Relaxed structures: Fm-3m Pt(100) on Pm-3m LaMg(100)

2 cells of Pt(100) on 1 of LaMg(100), with [010] along [010]; the film is strained by +0.7% and +0.7% in the plane and −1.1% along its normal. The learned potential PET-MAD placed the film on the substrate, for up to three pairs of terminations. DFT then relaxed up to 6 Å on each side of the interface, with the rest of the substrate held and the rest of the film rigid, and the same atoms of each slab alone.

The interface (La3Mg3Pt12), relaxed in r2SCAN+rVV10:
18
Lattice="3.9634 0 0 0 3.9634 0 0 0 33.6" pbc="T T F"
La 3.96 3.962 6.596
Mg 1.98 1.981 8.441
La 3.959 0.001 10.409
Mg 1.978 1.985 12.487
La 3.961 0.005 14.539
Mg 1.979 1.987 15.735
Pt 1.979 0.006 17.303
Pt 3.961 1.987 17.303
Pt 3.961 0.006 19.298
Pt 1.979 1.988 19.304
Pt 1.979 0.007 21.233
Pt 3.961 1.988 21.233
Pt 3.961 0.007 23.143
Pt 1.979 1.989 23.143
Pt 1.98 0.006 25.081
Pt 3.962 1.988 25.081
Pt 3.962 0.007 26.971
Pt 1.98 1.988 26.971

The strained slab of Fm-3m Pt(100) alone (Pt12), relaxed in r2SCAN+rVV10:
12
Lattice="3.9634 0 0 0 3.9634 0 0 0 23.04" pbc="T T F"
Pt 1.984 0.012 6.773
Pt 0.002 1.993 6.773
Pt 0.002 0.011 8.643
Pt 1.984 1.993 8.643
Pt 1.983 0.012 10.558
Pt 0.002 1.993 10.558
Pt 0.001 0.012 12.487
Pt 1.983 1.993 12.487
Pt 1.984 0.011 14.426
Pt 0.002 1.993 14.426
Pt 0.002 0.012 16.316
Pt 1.984 1.993 16.316

The interface (La3Mg3Pt12), relaxed in r2SCAN+rVV10:
18
Lattice="3.9634 0 0 0 3.9634 0 0 0 35.84" pbc="T T F"
Mg 1.984 1.974 6.902
La 0 3.959 8.877
Mg 1.984 1.979 10.861
La 0.004 3.947 12.808
Mg 1.988 1.948 14.697
La 0.008 3.898 17.145
Pt 0.024 1.87 19.243
Pt 2.002 3.84 19.242
Pt 2.003 1.865 21.227
Pt 0.02 3.85 21.261
Pt 0.021 1.866 23.176
Pt 2.002 3.847 23.176
Pt 2.002 1.866 25.08
Pt 0.021 3.847 25.08
Pt 0.021 1.865 27.018
Pt 2.003 3.847 27.018
Pt 2.003 1.866 28.908
Pt 0.021 3.847 28.908
